Relaxed surfaces of ZnIr2Se4 (Fd-3m)

Miller indices refer to the conventional cell with roughly a = 10.5 Å. A slab's termination, or an adsorbate's site, needn't be the most stable one. Unless it was free, the lattice is the bulk crystal's, which may come from another functional.

A (111) slab (16 Ir, 32 Se and 8 Zn atoms), relaxed in r2SCAN+rVV10:
56
Lattice="7.3935 0 0 0 12.806 0 0 0 26.3936" pbc="T T F"
Ir 5.545 3.139 7.389
Zn 1.848 5.397 8.507
Se 1.848 7.698 8.699
Se 0.23 10.595 8.697
Se 3.467 10.595 8.697
Se 5.545 1.255 8.836
Se 3.902 4.12 8.795
Se 7.188 4.12 8.795
Se 5.545 7.457 8.817
Se 1.848 1.076 8.895
Zn 5.545 11.533 8.89
Ir 0.002 8.536 10.122
Ir 3.695 8.536 10.122
Ir 0.005 2.123 10.227
Ir 3.692 2.123 10.227
Ir 5.545 5.349 10.174
Ir 1.848 11.744 10.183
Se 1.848 9.596 11.436
Se 5.545 3.209 11.535
Se 5.545 9.393 11.546
Se 0.206 0.09 11.641
Se 3.491 0.09 11.641
Se 1.848 2.962 11.648
Se 3.884 6.541 11.563
Se 7.207 6.541 11.563
Zn 1.848 5.352 12.403
Zn 5.545 11.733 12.484
Ir 1.848 1.055 13.24
Ir 5.545 7.482 13.153
Zn 1.848 9.611 13.909
Zn 5.545 3.186 13.99
Se 5.545 5.575 14.746
Se 0.187 1.996 14.831
Se 3.51 1.996 14.831
Se 3.902 8.447 14.753
Se 7.188 8.447 14.753
Se 1.848 11.951 14.848
Se 1.848 5.328 14.859
Se 5.545 11.747 14.958
Ir 1.848 3.188 16.22
Ir 3.702 6.414 16.167
Ir 7.388 6.414 16.167
Ir 5.545 9.599 16.211
Ir 3.699 0.001 16.272
Ir 7.391 0.001 16.272
Se 5.545 7.461 17.499
Zn 1.848 9.81 17.504
Se 1.848 1.08 17.577
Se 0.205 4.417 17.599
Se 3.492 4.417 17.599
Se 1.848 7.283 17.558
Se 5.545 0.839 17.694
Se 3.927 10.749 17.696
Se 7.164 10.749 17.696
Zn 5.545 3.14 17.887
Ir 1.848 5.398 19.005

A (111) slab (8 Ir, 16 Se and 4 Zn atoms), relaxed in r2SCAN+rVV10 with the first 11 atoms held:
28
Lattice="7.3935 0 0 -3.6968 6.403 0 0 0 25.639" pbc="T T F"
Se 1.848 3.201 11.456
Se 3.886 0.109 11.611
Se 7.205 0.109 11.611
Se 5.545 2.983 11.611
Zn -1.848 5.336 12.442
Ir 5.545 1.067 13.197
Zn 1.848 3.201 13.951
Se -0.189 2.025 14.783
Se 3.886 2.025 14.783
Se 1.848 5.554 14.783
Se -1.848 5.336 14.937
Ir 1.848 3.201 7.307
Zn -1.848 5.336 8.488
Se 1.848 1.306 8.751
Se 0.207 4.149 8.751
Se 3.49 4.149 8.751
Se 5.545 1.067 8.852
Ir -0.011 2.128 10.173
Ir 3.708 2.128 10.173
Ir 1.848 5.349 10.173
Ir -1.848 3.207 16.232
Ir -3.692 6.4 16.232
Ir -0.005 6.4 16.232
Zn 1.848 3.201 17.353
Se 5.545 1.067 17.528
Se 1.848 0.88 17.632
Se -0.162 4.362 17.632
Se 3.859 4.362 17.632

A (100) slab (16 Ir, 32 Se and 8 Zn atoms), relaxed in r2SCAN+rVV10 with the first 26 atoms held:
56
Lattice="7.3935 0 0 0 14.7871 0 0 0 24.7761" pbc="T T F"
Se 1.66 1.848 10.947
Se 5.734 1.848 10.947
Se 1.66 9.242 10.947
Se 5.734 9.242 10.947
Ir 0 0 11.081
Ir 0 3.697 11.081
Ir 0 7.394 11.081
Ir 0 11.09 11.081
Se 1.66 5.545 11.215
Se 5.734 5.545 11.215
Se 1.66 12.939 11.215
Se 5.734 12.939 11.215
Zn 3.697 1.848 12.388
Zn 3.697 9.242 12.388
Se 0 3.886 13.561
Se 0 7.205 13.561
Se 0 11.279 13.561
Se 0 14.598 13.561
Ir 1.848 5.545 13.695
Ir 5.545 5.545 13.695
Ir 1.848 12.939 13.695
Ir 5.545 12.939 13.695
Se 3.697 3.886 13.829
Se 3.697 7.205 13.829
Se 3.697 11.279 13.829
Se 3.697 14.598 13.829
Zn 0 12.939 8.012
Se 3.697 0.214 8.336
Se 3.697 10.876 8.336
Se 3.697 3.524 8.383
Se 3.697 7.566 8.383
Se 0 3.581 8.548
Se 0 7.509 8.548
Se 0 0.361 8.574
Ir 1.896 1.918 8.583
Ir 5.498 1.918 8.583
Ir 1.896 9.173 8.583
Ir 5.498 9.173 8.583
Se 0 10.73 8.574
Zn 3.697 12.939 9.682
Zn 3.697 5.545 9.771
Zn 0 1.884 15.052
Zn 0 9.207 15.052
Ir 3.697 0.106 16.206
Ir 3.697 3.713 16.182
Se 2.025 5.545 16.227
Se 5.369 5.545 16.227
Ir 3.697 7.377 16.182
Ir 3.697 10.985 16.206
Se 2.159 12.939 16.206
Se 5.234 12.939 16.206
Se 2.05 1.877 16.418
Se 5.344 1.877 16.418
Se 2.05 9.213 16.418
Se 5.344 9.213 16.418
Zn 0 12.939 16.851

A (311) slab (16 Ir, 32 Se and 8 Zn atoms), relaxed in r2SCAN+rVV10 with the first 22 atoms held:
56
Lattice="7.3935 0 0 -3.6968 12.2608 0 0 0 26.9305" pbc="T T F"
Ir 1.848 2.787 11.222
Ir 0 8.917 11.222
Ir 3.697 8.917 11.222
Zn 5.545 0.557 11.616
Se -1.848 10.475 11.808
Se 1.848 10.361 12.05
Se 0.189 4.402 12.131
Se 3.508 4.402 12.131
Ir 1.848 6.13 12.798
Se 1.848 1.9 13.546
Se 0.189 7.859 13.465
Se 3.508 7.859 13.465
Se 5.545 1.786 13.787
Zn -1.848 11.703 13.98
Ir 0 3.344 14.374
Ir 3.697 3.344 14.374
Ir 1.848 9.474 14.374
Zn -1.848 7.245 14.768
Se 1.848 4.902 14.961
Se 5.545 4.788 15.203
Se 0.189 11.089 15.283
Se 3.508 11.089 15.283
Se 3.809 6.898 7.037
Se 5.553 0.869 7.258
Se 1.848 0.709 7.438
Ir -0.015 2.227 8.16
Ir 3.71 2.221 8.157
Ir -2.089 8.326 8.152
Zn 1.766 10.972 8.181
Se 5.548 3.828 8.586
Zn 2.395 6.058 8.667
Se 1.861 3.697 8.877
Se -0.26 9.931 8.949
Se 3.886 10.03 9.021
Ir -1.857 11.747 9.656
Se 0.212 1.201 10.295
Se 3.486 1.192 10.291
Se -1.844 7.47 10.391
Zn 5.552 4.858 10.749
Se 1.858 7.36 10.655
Ir 5.56 0.53 15.954
Se -0.185 2.263 16.603
Se 3.953 2.33 16.654
Se 1.805 8.542 16.69
Se -1.944 8.473 16.83
Zn 2.01 6.039 17.248
Zn 1.898 1.249 17.388
Ir 3.646 10.035 17.426
Ir 5.678 4.032 17.515
Ir -0.068 9.962 17.515
Se 1.797 11.536 18.151
Se -1.926 11.385 18.38
Ir -1.252 6.775 18.458
Se 4.078 5.525 18.607
Se 0.201 4.936 18.726
Se -0.207 8.563 19.508

A (110) slab (12 Ir, 24 Se and 6 Zn atoms), relaxed in r2SCAN+rVV10 with the first 14 atoms held:
42
Lattice="7.3935 0 0 0 10.4561 0 0 0 23.7508" pbc="T T F"
Ir 0 0 10.857
Ir 3.697 0 10.857
Se 3.886 2.48 10.857
Se 7.205 2.48 10.857
Zn 1.848 3.921 10.857
Zn 5.545 6.535 10.857
Se 0.189 7.976 10.857
Se 3.508 7.976 10.857
Se 5.545 0.134 12.516
Se 1.848 10.323 12.516
Ir 5.545 2.614 12.705
Ir 1.848 7.842 12.705
Se 5.545 5.094 12.894
Se 1.848 5.362 12.894
Se 3.873 2.791 7.122
Se 7.217 2.791 7.122
Se 0.177 7.665 7.122
Se 3.52 7.665 7.122
Ir 0 5.228 7.357
Ir 3.697 5.228 7.357
Zn 1.848 1.85 7.848
Zn 5.545 8.606 7.848
Se 5.545 5.058 8.779
Se 1.848 5.398 8.779
Ir 5.545 2.647 8.976
Ir 1.848 7.809 8.976
Se 5.545 0.142 9.218
Se 1.848 10.314 9.218
Se 3.873 2.768 14.534
Se 7.218 2.768 14.534
Se 0.176 7.688 14.534
Se 3.521 7.688 14.534
Ir 0 5.228 14.555
Ir 3.697 5.228 14.555
Zn 1.848 1.112 14.683
Zn 5.545 9.344 14.683
Ir 5.545 2.522 16.206
Ir 1.848 7.934 16.206
Se 5.545 5.032 16.265
Se 1.848 5.424 16.265
Se 5.545 0.195 16.657
Se 1.848 10.261 16.657

A (310) slab (28 Ir, 56 Se and 14 Zn atoms), relaxed in r2SCAN+rVV10 with the first 38 atoms held:
98
Lattice="10.4561 0 0 0 16.5325 0 0 0 25.3195" pbc="T T F"
Ir 5.228 0 10.551
Se 7.976 8.097 10.635
Ir 0 8.266 10.551
Se 7.708 16.364 10.635
Se 5.094 2.395 11.209
Se 0.134 10.662 11.209
Ir 2.614 2.48 11.378
Zn 3.921 6.613 11.378
Ir 2.614 10.746 11.378
Zn 1.307 14.879 11.378
Se 0.134 2.564 11.546
Se 5.094 10.831 11.546
Se 7.976 5.129 12.12
Se 7.708 13.395 12.12
Ir 0 4.96 12.204
Ir 5.228 13.226 12.204
Se 2.48 4.791 12.289
Se 2.748 13.057 12.289
Se 10.323 7.355 12.862
Se 5.362 15.621 12.862
Zn 6.535 3.306 13.031
Ir 7.842 7.44 13.031
Zn 9.149 11.573 13.031
Ir 7.842 15.706 13.031
Se 5.362 7.524 13.2
Se 10.323 15.79 13.2
Se 2.48 1.822 13.773
Se 2.748 10.088 13.773
Se 7.976 1.484 13.942
Ir 0 1.653 13.857
Se 7.708 9.751 13.942
Ir 5.228 9.919 13.857
Se 0.134 4.049 14.515
Se 5.094 12.315 14.515
Zn 3.921 0 14.684
Ir 2.614 4.133 14.684
Zn 1.307 8.266 14.684
Ir 2.614 12.399 14.684
Se 2.986 6.946 7.131
Se 2.242 15.212 7.131
Se 0.191 1.492 7.408
Se 5.037 9.758 7.408
Se 7.415 6.84 7.523
Se 8.269 15.106 7.523
Ir 5.22 7.456 7.937
Ir 0.008 15.722 7.937
Ir 2.422 0.867 8.169
Se 4.97 0.903 8.195
Ir 2.806 9.133 8.169
Se 0.258 9.17 8.195
Zn 1.825 5.409 8.554
Zn 3.403 13.675 8.554
Se 7.632 3.465 8.727
Se 8.052 11.731 8.727
Se 2.758 3.192 8.997
Ir 5.223 3.261 8.99
Ir 0.005 11.527 8.99
Se 2.47 11.458 8.997
Zn 9.169 1.685 9.507
Zn 6.515 9.952 9.507
Se 5.339 5.654 9.62
Se 10.345 13.92 9.62
Ir 7.796 5.778 9.682
Ir 7.888 14.044 9.682
Se 10.306 5.889 9.892
Se 5.378 14.155 9.892
Se 2.769 0.188 10.468
Se 2.46 8.454 10.468
Se 5.056 4.249 14.872
Se 0.172 12.515 14.872
Ir 5.179 6.573 15.538
Se 7.686 6.757 15.454
Ir 0.049 14.839 15.538
Se 7.999 15.023 15.454
Se 2.743 6.403 15.64
Se 2.485 14.669 15.64
Ir 7.753 0.847 16.228
Se 10.24 0.793 16.221
Se 5.444 9.06 16.221
Ir 7.931 9.114 16.228
Zn 9.008 4.881 16.3
Zn 6.676 13.148 16.3
Se 5.315 0.871 16.512
Se 10.369 9.138 16.512
Ir 5.157 3.294 17.048
Se 2.746 3.369 17.036
Ir 0.071 11.56 17.048
Se 2.482 11.635 17.036
Se 7.594 3.084 17.207
Se 8.09 11.35 17.207
Zn 0.295 2.798 17.501
Zn 4.933 11.065 17.501
Ir 2.464 5.563 17.858
Se 4.957 5.692 17.901
Ir 2.764 13.829 17.858
Se 0.271 13.959 17.901
Se 0.094 5.066 18.26
Se 5.134 13.332 18.26
